Relaxed surfaces of SrPdBi2 (P4/nmm)

Miller indices refer to the conventional cell with roughly a = 4.7 Å, c = 10.3 Å. A slab's termination, or an adsorbate's site, needn't be the most stable one. Unless it was free, the lattice is the bulk crystal's, which may come from another functional.

A (101) slab (8 Bi, 4 Pd and 4 Sr atoms), relaxed in RPBE:
16
Lattice="4.8234 0 0 0 11.5432 0 0 0 23.1972" pbc="T T F"
Bi 1.206 8.396 7.499
Bi 1.206 3.28 8.493
Pd 3.618 9.142 8.679
Sr 3.618 6.019 9.113
Sr 1.206 11.433 9.282
Pd 1.206 8.322 10.296
Bi 3.618 2.532 10.383
Bi 3.618 9.173 11.445
Bi 1.206 5.852 11.752
Bi 1.206 0.949 12.814
Pd 3.618 6.703 12.902
Sr 3.618 3.591 13.915
Sr 1.206 9.005 14.084
Pd 1.206 5.882 14.518
Bi 3.618 0.201 14.704
Bi 3.618 6.629 15.699

A (101) slab with H added as an adsorbate (16 Bi, 1 H, 8 Pd and 8 Sr atoms), relaxed in RPBE with the first 16 atoms held:
33
Lattice="9.6469 0 0 0 11.5432 0 0 0 23.1972" pbc="T T F"
Bi 1.206 8.396 6.249
Bi 6.029 8.396 6.249
Bi 1.206 3.28 7.243
Bi 6.029 3.28 7.243
Pd 3.618 9.142 7.429
Pd 8.441 9.142 7.429
Sr 3.618 6.019 7.863
Sr 8.441 6.019 7.863
Sr 1.206 11.433 8.032
Sr 6.029 11.433 8.032
Pd 1.206 8.322 9.046
Pd 6.029 8.322 9.046
Bi 3.618 2.532 9.133
Bi 8.441 2.532 9.133
Bi 3.618 9.173 10.195
Bi 8.441 9.173 10.195
Bi 1.218 5.888 10.511
Bi 6.041 5.886 10.518
Bi 1.221 0.962 11.579
Bi 6.015 0.986 11.578
Pd 8.478 6.685 11.692
Pd 3.629 6.754 11.705
Sr 3.597 3.61 12.618
Sr 8.423 3.59 12.676
Sr 1.201 9.044 12.801
Sr 6.067 9.08 12.754
Pd 5.992 5.957 13.291
Bi 8.444 0.207 13.438
Pd 1.133 5.812 13.351
Bi 3.623 0.232 13.487
H 2.163 5.007 14.428
Bi 3.603 6.659 14.522
Bi 8.378 6.69 14.473

A (101) slab with H added as an adsorbate (16 Bi, 1 H, 8 Pd and 8 Sr atoms), relaxed in RPBE with the first 16 atoms held:
33
Lattice="9.6469 0 0 0 11.5432 0 0 0 23.1972" pbc="T T F"
Bi 1.206 8.396 6.249
Bi 6.029 8.396 6.249
Bi 1.206 3.28 7.243
Bi 6.029 3.28 7.243
Pd 3.618 9.142 7.429
Pd 8.441 9.142 7.429
Sr 3.618 6.019 7.863
Sr 8.441 6.019 7.863
Sr 1.206 11.433 8.032
Sr 6.029 11.433 8.032
Pd 1.206 8.322 9.046
Pd 6.029 8.322 9.046
Bi 3.618 2.532 9.133
Bi 8.441 2.532 9.133
Bi 3.618 9.173 10.195
Bi 8.441 9.173 10.195
Bi 1.206 5.871 10.53
Bi 6.029 5.87 10.534
Bi 1.206 0.873 11.563
Bi 6.029 0.999 11.59
Pd 3.61 6.736 11.649
Pd 8.449 6.736 11.649
Sr 3.572 3.605 12.715
Sr 8.486 3.605 12.715
Sr 1.206 8.994 12.832
Sr 6.029 9.076 12.81
Pd 1.206 5.682 13.32
Pd 6.029 6.021 13.299
Bi 3.608 0.2 13.456
Bi 8.451 0.2 13.456
H 1.206 3.98 13.564
Bi 3.602 6.756 14.42
Bi 8.456 6.756 14.42

A (101) slab with H added as an adsorbate (16 Bi, 1 H, 8 Pd and 8 Sr atoms), relaxed in RPBE with the first 16 atoms held:
33
Lattice="9.6469 0 0 0 11.5432 0 0 0 23.1972" pbc="T T F"
Bi 1.206 8.396 6.249
Bi 6.029 8.396 6.249
Bi 1.206 3.28 7.243
Bi 6.029 3.28 7.243
Pd 3.618 9.142 7.429
Pd 8.441 9.142 7.429
Sr 3.618 6.019 7.863
Sr 8.441 6.019 7.863
Sr 1.206 11.433 8.032
Sr 6.029 11.433 8.032
Pd 1.206 8.322 9.046
Pd 6.029 8.322 9.046
Bi 3.618 2.532 9.133
Bi 8.441 2.532 9.133
Bi 3.618 9.173 10.195
Bi 8.441 9.173 10.195
Bi 1.206 5.906 10.516
Bi 6.029 5.899 10.537
Bi 1.206 0.97 11.58
Bi 6.029 1.004 11.582
Pd 3.601 6.723 11.707
Pd 8.457 6.723 11.707
Sr 3.592 3.598 12.674
Sr 8.467 3.598 12.674
Sr 1.206 9.04 12.8
Sr 6.029 9.088 12.758
Pd 6.029 5.945 13.303
Pd 1.206 5.788 13.381
Bi 3.62 0.218 13.459
Bi 8.438 0.218 13.459
Bi 3.63 6.674 14.481
Bi 8.429 6.674 14.481
H 1.206 5.052 14.815

A (101) slab with CO added as an adsorbate (16 Bi, 1 C, 1 O, 8 Pd and 8 Sr atoms), relaxed in RPBE with the first 16 atoms held:
34
Lattice="9.6469 0 0 0 11.5432 0 0 0 23.1972" pbc="T T F"
Bi 1.206 8.396 6.249
Bi 6.029 8.396 6.249
Bi 1.206 3.28 7.243
Bi 6.029 3.28 7.243
Pd 3.618 9.142 7.429
Pd 8.441 9.142 7.429
Sr 3.618 6.019 7.863
Sr 8.441 6.019 7.863
Sr 1.206 11.433 8.032
Sr 6.029 11.433 8.032
Pd 1.206 8.322 9.046
Pd 6.029 8.322 9.046
Bi 3.618 2.532 9.133
Bi 8.441 2.532 9.133
Bi 3.618 9.173 10.195
Bi 8.441 9.173 10.195
Bi 1.204 5.843 10.535
Bi 6.027 5.928 10.561
Bi 1.209 0.959 11.531
Bi 6.033 1.062 11.569
Pd 3.563 6.747 11.685
Pd 8.491 6.746 11.684
Sr 3.672 3.665 12.655
Sr 8.387 3.665 12.656
Sr 1.206 8.998 12.837
Sr 6.03 9.17 12.781
Pd 6.028 6.073 13.306
Bi 3.597 0.27 13.42
Bi 8.467 0.268 13.421
Pd 1.206 5.616 13.444
Bi 3.659 6.911 14.435
Bi 8.398 6.91 14.435
C 1.203 4.158 14.709
O 1.195 3.545 15.705

A (101) slab (16 Bi, 8 Pd and 8 Sr atoms), relaxed in RPBE with the first 16 atoms held:
32
Lattice="9.6469 0 0 0 11.5432 0 0 0 23.1972" pbc="T T F"
Bi 1.206 8.396 6.249
Bi 6.029 8.396 6.249
Bi 1.206 3.28 7.243
Bi 6.029 3.28 7.243
Pd 3.618 9.142 7.429
Pd 8.441 9.142 7.429
Sr 3.618 6.019 7.863
Sr 8.441 6.019 7.863
Sr 1.206 11.433 8.032
Sr 6.029 11.433 8.032
Pd 1.206 8.322 9.046
Pd 6.029 8.322 9.046
Bi 3.618 2.532 9.133
Bi 8.441 2.532 9.133
Bi 3.618 9.173 10.195
Bi 8.441 9.173 10.195
Bi 1.204 5.868 10.504
Bi 6.027 5.864 10.508
Bi 1.219 0.987 11.577
Bi 6.04 0.981 11.579
Pd 3.617 6.719 11.65
Pd 8.438 6.718 11.65
Sr 3.621 3.615 12.672
Sr 8.45 3.614 12.672
Sr 1.21 9.035 12.839
Sr 6.032 9.027 12.838
Pd 1.206 5.911 13.277
Pd 6.029 5.909 13.281
Bi 8.453 0.217 13.447
Bi 3.629 0.224 13.452
Bi 3.617 6.663 14.451
Bi 8.442 6.662 14.451
